Relaxed structures: Fm-3m HoTe(100) on Fm-3m KCl(100)

5 cells of HoTe(100) on 5 of KCl(100), with [03-1] along [01-3]; the film is strained by +2.5% and +2.5% in the plane and −0.4% along its normal. The learned potential PET-MAD placed the film on the substrate, for up to three pairs of terminations. DFT then relaxed up to 6 Å on each side of the interface, with the rest of the substrate held and the rest of the film rigid, and the same atoms of each slab alone.

The interface (30 Cl, 20 Ho, 30 K and 20 Te atoms), relaxed in r2SCAN+rVV10:
100
Lattice="4.4126 8.8252 0 -8.8252 4.4126 0 0 0 43.2" pbc="T T F"
Cl -0.002 0.002 7.141
Cl -4.415 4.414 7.141
Cl -0.002 4.414 7.141
Cl -4.415 8.827 7.141
Cl -0.002 8.827 7.141
K -2.207 2.208 7.167
K -6.62 6.621 7.167
K -2.207 6.621 7.167
K 2.205 6.621 7.167
K -2.207 11.033 7.167
Cl -2.204 2.209 10.259
K -8.818 4.418 10.259
K -4.405 4.418 10.259
K 0.007 4.418 10.259
Cl -6.617 6.622 10.259
Cl -2.204 6.622 10.259
Cl 2.209 6.622 10.259
K -4.405 8.83 10.259
K 0.007 8.83 10.259
Cl -2.204 11.035 10.259
Cl 0 0 13.384
K -2.206 2.206 13.384
Cl -4.413 4.413 13.384
Cl 0 4.413 13.384
K -6.619 6.619 13.384
K -2.206 6.619 13.384
K 2.206 6.619 13.384
Cl -4.413 8.825 13.384
Cl 0 8.825 13.384
K -2.206 11.031 13.384
K 0 0 16.504
Cl -2.206 2.206 16.504
K -4.413 4.413 16.504
K 0 4.413 16.504
Cl -6.619 6.619 16.504
Cl -2.206 6.619 16.504
Cl 2.206 6.619 16.504
K -4.413 8.825 16.504
K 0 8.825 16.504
Cl -2.206 11.031 16.504
K -2.224 2.215 19.618
K -6.615 6.612 19.568
K -2.182 6.599 19.618
K 2.224 6.634 19.62
Cl 0.004 8.819 19.576
K -2.217 11.005 19.616
Cl -8.79 4.446 19.682
Cl -4.448 4.439 19.681
Cl 0.043 4.374 19.682
Cl -4.441 8.78 19.681
Cl -2.206 2.191 22.659
Cl -2.193 6.611 22.656
Cl 2.21 6.613 22.662
K 0.006 8.813 22.684
Cl -2.195 11.014 22.654
K -4.38 4.398 22.857
K -0.016 4.401 22.857
K -4.402 8.838 22.855
K -4.407 13.202 22.857
Cl -6.604 6.597 23.818
Te -0.892 2.646 26.293
Te -3.473 6.105 26.296
Te 0.022 8.787 26.259
Te -6.116 9.706 26.296
Te -2.66 12.288 26.294
Ho -6.596 6.584 26.616
Ho -3.971 3.014 26.909
Ho -0.392 5.733 26.911
Ho 3.073 8.372 26.91
Ho -3.029 9.21 26.909
Ho -0.872 2.597 29.346
Ho -3.487 6.146 29.349
Ho 0.033 8.789 29.338
Ho -6.162 9.684 29.348
Ho -2.604 12.297 29.346
Te -6.592 6.579 29.694
Te -3.942 3.058 29.826
Te -0.413 5.689 29.825
Te 3.13 8.344 29.825
Te -3.069 9.224 29.824
Te -0.859 2.609 32.532
Te -3.506 6.139 32.532
Te 0.024 8.787 32.532
Te -6.154 9.669 32.532
Te -2.624 12.317 32.532
Ho -3.946 3.049 32.888
Ho -0.416 5.696 32.888
Ho -6.594 6.579 32.888
Ho 3.114 8.344 32.888
Ho -3.064 9.226 32.888
Ho -0.868 2.617 35.447
Ho -3.516 6.147 35.447
Ho 0.014 8.794 35.447
Ho -6.164 9.677 35.447
Ho -2.633 12.325 35.447
Te -3.958 3.058 35.997
Te -0.428 5.705 35.997
Te -6.606 6.588 35.997
Te 3.102 8.353 35.997
Te -3.076 9.235 35.997

The strained slab of Fm-3m HoTe(100) alone (20 Ho and 20 Te atoms), relaxed in r2SCAN+rVV10:
40
Lattice="4.4126 8.8252 0 -8.8252 4.4126 0 0 0 23.04" pbc="T T F"
Te -0.855 2.595 6.65
Te -3.503 6.124 6.65
Te 0.027 8.771 6.654
Te -6.151 9.656 6.651
Te -2.62 12.301 6.653
Ho -3.944 3.036 7.288
Ho -0.415 5.682 7.287
Ho -6.592 6.568 7.288
Ho 3.116 8.334 7.288
Ho -3.063 9.212 7.288
Ho -0.853 2.592 9.72
Ho -3.504 6.126 9.72
Ho 0.029 8.775 9.723
Ho -6.148 9.65 9.72
Ho -2.62 12.306 9.723
Te -3.943 3.039 10.224
Te -0.414 5.685 10.223
Te -6.592 6.568 10.225
Te 3.115 8.33 10.225
Te -3.061 9.216 10.224
Te -0.863 2.609 12.953
Te -3.511 6.139 12.953
Te 0.019 8.787 12.953
Te -6.159 9.669 12.953
Te -2.629 12.317 12.953
Ho -3.951 3.049 13.309
Ho -0.421 5.696 13.309
Ho -6.599 6.579 13.309
Ho 3.109 8.344 13.309
Ho -3.069 9.226 13.309
Ho -0.873 2.617 15.867
Ho -3.521 6.147 15.867
Ho 0.009 8.794 15.867
Ho -6.168 9.677 15.867
Ho -2.638 12.325 15.867
Te -3.963 3.058 16.418
Te -0.433 5.705 16.418
Te -6.611 6.588 16.418
Te 3.097 8.353 16.418
Te -3.081 9.235 16.418
